Relaxed point defects in BeCN2 (I-42d)

Each is one defect in a periodic cell, named by the atoms that it adds and removes. Nearby atoms may have rearranged, and its site needn't be the most stable one. Unless it was free, the lattice is the bulk crystal's, which may come from another functional.

Be in place of one C atom (Be33C31N64, charge -1, atomic moments summing to 0.8 μB), loosely relaxed in r2SCAN:
128
Lattice="0 -7.4949 -6.9507 -7.4949 0 -6.9507 7.4949 0 -6.9507" pbc="T T T"
Be -0.002 -5.658 -19.112
N -1.049 -6.659 -18.348
C 3.742 -7.493 -17.377
Be -1.864 -5.631 -17.385
Be 1.869 -5.63 -17.362
N -2.972 -6.564 -16.503
N -0.761 -4.669 -16.507
N 0.826 -6.441 -16.42
Be 1.841 -7.49 -15.644
C -3.74 -5.622 -15.643
C 0.042 -5.588 -15.619
N -4.675 -6.39 -14.779
N -0.927 -6.373 -14.762
N 2.807 -6.376 -14.767
N -2.808 -4.848 -14.773
N -0.937 -2.642 -14.769
N 0.939 -4.802 -14.723
C -5.617 -5.63 -13.904
C -1.865 -5.618 -13.903
C 1.873 -5.601 -13.895
C 5.6 -5.621 -13.912
Be -3.747 -3.748 -13.901
Be 0 -3.728 -13.877
Be 3.747 -3.748 -13.9
Be 0.001 -0.001 -13.889
N 4.803 -6.554 -13.084
N -6.369 -6.568 -13.047
N -2.639 -6.559 -13.039
N 1.107 -6.554 -13.035
N -4.848 -4.688 -13.036
N -1.107 -4.677 -13.028
N 2.651 -4.681 -13.023
N -2.646 -2.808 -13.036
N 1.123 -2.812 -13.043
N -1.123 -0.928 -13.046
C 1.873 -7.494 -12.167
C 5.591 -7.458 -12.185
Be -3.746 -5.627 -12.161
Be 0 -5.619 -12.167
Be 3.746 -5.622 -12.164
C -5.62 -3.756 -12.162
C 5.616 -3.757 -12.159
C -1.874 -3.741 -12.162
C 1.878 -3.739 -12.16
Be 0.014 -1.84 -12.161
N 1.041 -0.828 -11.391
N -4.67 -6.733 -11.302
N -0.938 -6.726 -11.297
N 2.809 -6.725 -11.295
N -6.562 -4.525 -11.304
N -2.81 -4.516 -11.296
N 0.938 -4.518 -11.301
N 4.679 -4.519 -11.29
N -4.686 -2.98 -11.297
N -0.933 -2.972 -11.306
N 2.816 -2.977 -11.291
N -2.825 -0.764 -11.3
Be -1.876 -5.621 -10.425
Be 1.875 -5.62 -10.426
C -3.747 -3.748 -10.426
C 0.001 -3.744 -10.431
C 3.746 -3.748 -10.431
Be -5.619 -1.876 -10.424
Be -1.866 -1.867 -10.412
Be 1.86 -1.864 -10.44
Be 5.619 -1.876 -10.426
C -3.743 -0.002 -10.426
Be 0.009 -0.003 -10.411
N -2.98 -6.557 -9.555
N 0.769 -6.559 -9.56
N -4.516 -4.679 -9.567
N -0.769 -4.687 -9.563
N 2.981 -4.686 -9.56
N -6.725 -2.81 -9.562
N -2.978 -2.817 -9.566
N 0.761 -2.827 -9.557
N 4.513 -2.811 -9.56
N -4.514 -0.939 -9.556
N 2.973 -0.933 -9.554
N -0.832 -1.049 -9.468
C -3.757 -5.617 -8.695
C -0.002 -5.622 -8.688
Be -1.873 -3.75 -8.688
Be -5.621 -3.746 -8.686
Be 1.868 -3.749 -8.692
Be 5.626 -3.746 -8.691
C -7.493 -1.875 -8.688
C -3.739 -1.88 -8.694
C -0.043 -1.906 -8.672
C 3.739 -1.875 -8.693
Be -5.618 -0.001 -8.685
Be -1.841 -0.009 -8.689
Be 5.618 -0.001 -8.685
N -0.941 -6.39 -7.821
N 0.937 -4.855 -7.82
N -2.816 -4.842 -7.835
N -4.679 -2.655 -7.833
N -0.94 -2.694 -7.772
N 2.807 -2.649 -7.821
N -6.554 -1.108 -7.823
N -2.81 -1.122 -7.815
N 0.925 -1.122 -7.814
N 4.675 -1.107 -7.83
C -5.6 -1.875 -6.96
C 1.865 -1.877 -6.954
C 5.618 -1.865 -6.953
Be -3.729 -0.001 -6.971
Be -0.001 -0.001 -6.962
Be 3.727 -0.003 -6.972
Be 0.003 -3.768 -6.927
C -1.874 -1.895 -6.945
N -1.122 -4.687 -6.089
N -2.651 -2.816 -6.073
N 1.108 -2.819 -6.078
N -4.803 -0.942 -6.133
N -1.106 -0.942 -6.083
N 2.639 -0.938 -6.088
Be -3.747 -1.873 -5.214
Be 0 -1.877 -5.216
Be 3.747 -1.869 -5.211
C -5.593 -0.045 -5.233
C -1.874 -0.003 -5.216
N -0.939 -2.98 -4.351
N -2.809 -0.771 -4.343
N 0.938 -0.771 -4.346
C -0.002 -3.751 -3.48
C 0 -0.001 -3.477
N -0.769 -0.938 -2.61

C in place of one Be atom (Be31C33N64, charge +1, atomic moments summing to 0.6 μB), loosely relaxed in r2SCAN:
128
Lattice="0 -7.4949 -6.9507 -7.4949 0 -6.9507 7.4949 0 -6.9507" pbc="T T T"
N -0.927 -6.713 -18.249
N -2.969 -6.56 -16.53
N 0.771 -6.558 -16.516
N -0.763 -4.68 -16.522
Be -1.872 -7.493 -15.646
C 0.002 -5.62 -15.649
C 3.748 -5.63 -15.643
N -4.674 -6.375 -14.795
N -0.936 -6.387 -14.784
N 2.815 -6.394 -14.777
N -2.806 -4.851 -14.792
N 0.939 -4.854 -14.78
N -0.95 -2.649 -14.804
Be -3.744 -7.484 -13.906
C -1.872 -5.619 -13.918
C 1.874 -5.624 -13.911
C 5.609 -5.626 -13.855
Be 0 -3.751 -13.918
C 1.888 -1.87 -13.856
C -0.004 -0.004 -13.88
N -6.463 -6.611 -13.115
N -4.852 -4.681 -13.055
N -2.642 -2.813 -13.055
N -1.029 -0.882 -13.115
N -2.641 -6.553 -13.048
N 1.107 -6.559 -13.046
N 4.858 -6.56 -13.028
N -1.105 -4.681 -13.049
N 2.644 -4.683 -13.046
N 1.103 -2.806 -13.038
C -1.875 -7.491 -12.182
C 5.642 -7.456 -12.165
Be -3.753 -5.618 -12.184
Be 0 -5.622 -12.179
Be 3.74 -5.617 -12.165
C -1.879 -3.754 -12.182
C 1.874 -3.753 -12.17
Be 0.007 -1.888 -12.16
C 1.855 -0.037 -12.165
N -4.713 -6.717 -11.327
N -0.936 -6.725 -11.312
N 2.818 -6.732 -11.313
N -6.552 -4.511 -11.308
N -2.813 -4.517 -11.304
N 0.936 -4.521 -11.307
N 4.687 -4.514 -11.309
N -4.681 -2.977 -11.304
N -0.943 -2.984 -11.308
N 2.808 -2.981 -11.309
N -2.78 -0.777 -11.328
N 0.927 -0.781 -11.299
C 3.758 -7.492 -10.446
Be -5.623 -5.616 -10.428
Be -1.875 -5.627 -10.439
Be 1.886 -5.622 -10.449
Be 5.625 -5.613 -10.432
C 0.004 -3.756 -10.432
C -3.747 -3.747 -10.432
C 3.747 -3.747 -10.443
Be -1.871 -1.878 -10.428
Be 1.87 -1.881 -10.432
C 0 0 -10.424
N -2.982 -6.56 -9.568
N 0.788 -6.567 -9.58
N -4.514 -4.682 -9.556
N 2.984 -4.686 -9.58
N -2.981 -2.813 -9.556
N 0.763 -2.815 -9.572
N 4.51 -2.809 -9.58
N -4.513 -0.935 -9.568
N -0.77 -0.936 -9.565
N 2.969 -0.935 -9.579
N -0.769 -4.717 -9.547
N -6.726 -2.778 -9.547
Be 1.894 -7.469 -8.707
C 0.057 -5.638 -8.708
C 3.76 -5.618 -8.716
Be -1.866 -3.757 -8.686
Be 5.614 -3.757 -8.717
Be -5.629 -3.738 -8.686
Be 1.88 -3.737 -8.718
C -3.747 -1.865 -8.692
C -0.001 -1.874 -8.698
C 3.735 -1.876 -8.716
C 7.438 -1.855 -8.707
Be 1.872 -0.001 -8.695
Be 5.601 -0.025 -8.708
N 0.95 -4.846 -7.853
N -0.864 -6.488 -7.765
N -2.783 -4.882 -7.822
N -4.711 -2.613 -7.822
N -0.938 -2.641 -7.83
N 2.806 -2.644 -7.842
N -2.815 -1.101 -7.826
N 0.936 -1.107 -7.833
N 4.674 -1.12 -7.845
N -6.633 -1.006 -7.763
C 1.913 -5.566 -7.02
Be -3.747 -3.747 -6.956
Be 0 -3.743 -6.968
Be 3.747 -3.747 -6.977
C -1.874 -1.871 -6.96
C 1.872 -1.875 -6.968
C 5.58 -1.929 -7.022
Be 0 0 -6.963
Be 3.744 -0.011 -6.956
N -1.102 -4.688 -6.088
N -2.643 -2.811 -6.095
N 1.105 -2.813 -6.099
N -4.858 -0.934 -6.077
N -1.107 -0.936 -6.096
N 2.641 -0.942 -6.097
Be -0.007 -5.606 -5.21
C -1.873 -3.742 -5.22
C 1.88 -3.74 -5.231
Be -3.741 -1.877 -5.214
Be 0 -1.872 -5.229
Be 3.753 -1.876 -5.233
C 1.875 -0.003 -5.23
N -0.936 -2.974 -4.356
N -2.818 -0.762 -4.363
N 0.936 -0.77 -4.361
C -0.003 -3.74 -3.482
Be -1.886 -1.872 -3.498
Be 1.875 -1.868 -3.488
C -3.758 -0.004 -3.496
C 0 0 -3.5
N -0.787 -0.928 -2.629

C in place of one Be atom (Be71C73N144, charge +2), relaxed in r2SCAN:
288
Lattice="0 -11.2424 -6.9507 -11.2424 0 -6.9507 11.2424 0 -6.9507" pbc="T T T"
C -1.851 -11.184 -19.08
Be -0.026 -9.344 -19.077
N 2.771 -10.475 -18.263
N -0.929 -10.453 -18.219
N 0.933 -8.272 -18.247
C -3.739 -11.237 -17.376
Be 1.868 -9.367 -17.363
C -0.007 -7.495 -17.369
Be -1.881 -9.35 -17.348
N -2.976 -10.305 -16.506
N 0.77 -10.306 -16.496
N 4.507 -10.306 -16.517
N -0.769 -8.428 -16.498
N 2.975 -8.432 -16.51
N 0.767 -6.559 -16.511
Be -5.616 -11.239 -15.644
Be -1.877 -11.241 -15.627
C -3.748 -9.365 -15.636
C -0.001 -9.366 -15.627
C 3.745 -9.369 -15.64
Be -1.878 -7.49 -15.632
Be 1.873 -7.493 -15.637
C -0.001 -5.62 -15.642
N -8.445 -10.144 -14.777
N -4.686 -10.136 -14.771
N -0.938 -10.136 -14.766
N 2.813 -10.136 -14.77
N 6.566 -10.146 -14.77
N -6.563 -8.602 -14.771
N -2.813 -8.598 -14.768
N 0.938 -8.598 -14.769
N 4.688 -8.604 -14.775
N -4.684 -6.388 -14.769
N -0.936 -6.387 -14.771
N 2.81 -6.388 -14.771
N 0.937 -4.851 -14.774
N -2.808 -4.846 -14.765
N -0.934 -2.632 -14.793
Be -7.487 -11.235 -13.893
C -5.621 -9.368 -13.901
C -1.875 -9.366 -13.901
C 1.877 -9.366 -13.903
C 5.622 -9.372 -13.904
Be -7.495 -7.501 -13.901
Be -3.747 -7.491 -13.9
Be 0.001 -7.493 -13.902
Be 3.751 -7.495 -13.905
C -1.87 -5.62 -13.9
C 1.874 -5.621 -13.903
Be 0.007 -3.755 -13.912
Be 3.742 -3.747 -13.903
C 9.357 -9.381 -13.842
C 1.886 -1.862 -13.841
N -10.259 -10.391 -13.078
N -0.984 -0.852 -13.078
N -6.392 -10.306 -13.031
N -2.645 -10.305 -13.036
N 1.107 -10.304 -13.038
N 4.856 -10.306 -13.034
N 8.61 -10.308 -13.012
N -8.643 -8.478 -13.042
N -4.853 -8.432 -13.034
N -1.105 -8.429 -13.035
N 2.645 -8.429 -13.037
N 6.396 -8.434 -13.04
N -6.39 -6.561 -13.03
N -2.639 -6.555 -13.03
N 1.106 -6.556 -13.034
N 4.854 -6.558 -13.036
N -4.853 -4.681 -13.03
N -1.096 -4.676 -13.035
N 2.64 -4.679 -13.034
N -2.6 -2.763 -13.042
N 1.098 -2.797 -13.029
C 5.622 -11.241 -12.163
Be -7.504 -9.38 -12.169
Be -3.749 -9.369 -12.168
Be 0.002 -9.366 -12.178
Be 3.753 -9.364 -12.172
C -9.384 -7.502 -12.168
C -5.621 -7.498 -12.162
C -1.872 -7.498 -12.164
C 1.877 -7.493 -12.169
C 5.624 -7.492 -12.168
C 9.365 -7.487 -12.155
Be -7.495 -5.622 -12.164
Be -3.747 -5.62 -12.163
Be 0.003 -5.626 -12.161
Be 3.751 -5.621 -12.166
Be 7.492 -5.621 -12.166
C 1.878 -3.755 -12.155
C 5.619 -3.75 -12.168
C -5.622 -3.743 -12.162
C -1.858 -3.74 -12.168
Be -3.739 -1.862 -12.169
Be 7.479 -9.357 -12.148
Be 0.027 -1.898 -12.126
Be 3.763 -1.885 -12.148
C 1.851 -0.058 -12.129
N -4.683 -10.475 -11.294
N -0.936 -10.472 -11.309
N 2.815 -10.473 -11.307
N 6.565 -10.475 -11.295
N -6.564 -8.271 -11.299
N -2.81 -8.267 -11.295
N 0.938 -8.266 -11.299
N 4.688 -8.262 -11.3
N 8.434 -8.262 -11.292
N -8.439 -6.736 -11.306
N -4.682 -6.731 -11.291
N -0.936 -6.735 -11.288
N 2.811 -6.723 -11.298
N 6.559 -6.725 -11.296
N 10.306 -6.725 -11.295
N -6.56 -4.511 -11.291
N -2.803 -4.506 -11.306
N 0.936 -4.516 -11.295
N 4.684 -4.517 -11.296
N 8.431 -4.518 -11.298
N -4.678 -2.971 -11.299
N -0.933 -2.97 -11.297
N 2.809 -2.98 -11.291
N 6.555 -2.98 -11.3
N -2.771 -0.767 -11.312
N 0.929 -0.789 -11.268
N 4.677 -0.767 -11.295
Be 1.893 -9.36 -10.457
C 3.747 -11.235 -10.435
Be -5.622 -9.371 -10.426
Be -1.875 -9.374 -10.442
Be 5.623 -9.364 -10.428
C -7.499 -7.499 -10.43
C -3.743 -7.499 -10.423
C 0.006 -7.503 -10.429
C 3.752 -7.491 -10.432
C 7.492 -7.491 -10.422
Be -9.371 -5.621 -10.428
Be -5.621 -5.621 -10.427
Be -1.871 -5.621 -10.428
Be 1.878 -5.623 -10.427
Be 5.621 -5.621 -10.427
Be 9.364 -5.619 -10.427
C 3.751 -3.751 -10.422
C 7.491 -3.751 -10.432
C -7.499 -3.743 -10.423
C -3.743 -3.743 -10.43
C 0.007 -3.747 -10.419
Be -5.621 -1.87 -10.426
Be -1.868 -1.875 -10.413
Be 1.881 -1.892 -10.397
Be 5.619 -1.878 -10.427
C 0 0 -10.391
C 3.74 -0.005 -10.425
N -2.971 -10.309 -9.558
N 0.79 -10.313 -9.587
N 4.517 -10.305 -9.56
N 2.981 -8.433 -9.562
N 6.724 -8.431 -9.556
N -6.731 -6.559 -9.563
N -2.971 -6.564 -9.555
N 0.767 -6.565 -9.56
N 4.517 -6.558 -9.558
N 8.262 -6.555 -9.555
N -8.271 -4.678 -9.555
N -4.511 -4.683 -9.563
N -0.767 -4.683 -9.56
N 2.98 -4.687 -9.554
N 6.725 -4.684 -9.558
N 10.475 -4.677 -9.56
N -2.975 -2.81 -9.559
N 4.518 -2.811 -9.556
N 8.262 -2.809 -9.562
N -4.507 -0.936 -9.566
N 2.976 -0.937 -9.555
N 6.725 -0.937 -9.56
N -0.768 -8.471 -9.543
N -4.506 -8.439 -9.548
N -6.736 -2.803 -9.548
N 0.769 -2.814 -9.547
N -0.77 -0.936 -9.545
Be 1.898 -11.216 -8.729
C -3.741 -9.384 -8.686
C 0.058 -9.39 -8.726
C 3.756 -9.365 -8.699
Be -5.621 -7.495 -8.69
Be -1.862 -7.504 -8.685
Be 1.886 -7.478 -8.705
Be 5.622 -7.491 -8.688
C -7.498 -5.621 -8.692
C -3.744 -5.621 -8.692
C 0.002 -5.622 -8.691
C 3.75 -5.623 -8.686
C 7.493 -5.618 -8.686
Be 1.878 -3.752 -8.681
Be 5.621 -3.751 -8.688
Be 9.357 -3.763 -8.705
Be -9.38 -3.738 -8.685
Be -5.622 -3.747 -8.69
Be -1.873 -3.749 -8.686
C -7.501 -1.858 -8.686
C -3.745 -1.873 -8.69
C 0.001 -1.876 -8.676
C 3.749 -1.877 -8.685
C 7.487 -1.877 -8.699
Be 1.877 -0.001 -8.676
Be 5.616 -0.003 -8.693
N -0.851 -10.259 -7.778
N -2.764 -8.643 -7.812
N 0.934 -8.61 -7.842
N -4.681 -6.39 -7.825
N -0.936 -6.392 -7.824
N 2.808 -6.396 -7.814
N -6.562 -4.852 -7.824
N -2.81 -4.854 -7.82
N 0.936 -4.855 -7.82
N 4.685 -4.854 -7.818
N -8.479 -2.599 -7.812
N -4.688 -2.638 -7.825
N -0.938 -2.644 -7.818
N 2.813 -2.644 -7.818
N 6.563 -2.64 -7.82
N -6.566 -1.096 -7.819
N -2.813 -1.106 -7.82
N 0.938 -1.107 -7.815
N 4.687 -1.106 -7.82
N 8.445 -1.098 -7.826
N -10.392 -0.982 -7.777
C 1.862 -9.357 -7.012
Be -3.741 -7.494 -6.953
Be -0.007 -7.486 -6.961
C -5.621 -5.621 -6.953
C -1.874 -5.621 -6.953
C 5.621 -5.621 -6.95
Be -3.751 -3.747 -6.954
Be -0.001 -3.749 -6.951
Be 7.495 -3.741 -6.95
C -5.622 -1.87 -6.954
C -1.877 -1.875 -6.952
C 1.875 -1.876 -6.951
C 5.621 -1.874 -6.951
C 9.381 -1.885 -7.013
Be -3.75 0.001 -6.952
Be 0 0 -6.951
Be 3.75 0 -6.952
C 1.87 -5.622 -6.949
Be 3.747 -3.751 -6.949
Be 7.487 -0.007 -6.943
N -1.098 -8.445 -6.078
N -2.64 -6.563 -6.083
N 1.096 -6.566 -6.084
N -4.854 -4.684 -6.085
N -1.107 -4.686 -6.083
N 2.638 -4.687 -6.079
N -6.396 -2.808 -6.089
N -2.645 -2.813 -6.086
N 1.105 -2.812 -6.084
N 4.853 -2.81 -6.083
N -8.61 -0.934 -6.062
N -4.856 -0.936 -6.083
N -1.107 -0.938 -6.088
N 2.645 -0.938 -6.086
N 6.392 -0.936 -6.08
Be -0.003 -5.616 -5.211
C -1.877 -3.749 -5.218
C 1.873 -3.744 -5.214
Be -3.752 -1.878 -5.222
Be -0.002 -1.876 -5.227
Be 3.749 -1.873 -5.217
C -5.622 -0.001 -5.213
C -1.876 0 -5.226
C 1.877 0.001 -5.226
N -2.815 -0.769 -4.356
N 0.936 -0.77 -4.358
N 0.936 -4.507 -4.338
N -0.938 -2.976 -4.348
N 2.81 -2.975 -4.344
N 4.683 -0.767 -4.344
C -0.005 -3.739 -3.478
Be -1.893 -1.882 -3.506
Be 1.875 -1.868 -3.491
C -3.747 -0.007 -3.485
C 0 0 -3.512
N 0.768 -2.77 -2.592
N -0.79 -0.929 -2.636
N 2.971 -0.933 -2.607
C -0.058 -1.851 -1.775
Be -1.898 -0.026 -1.778
C -0.001 0 -0.001
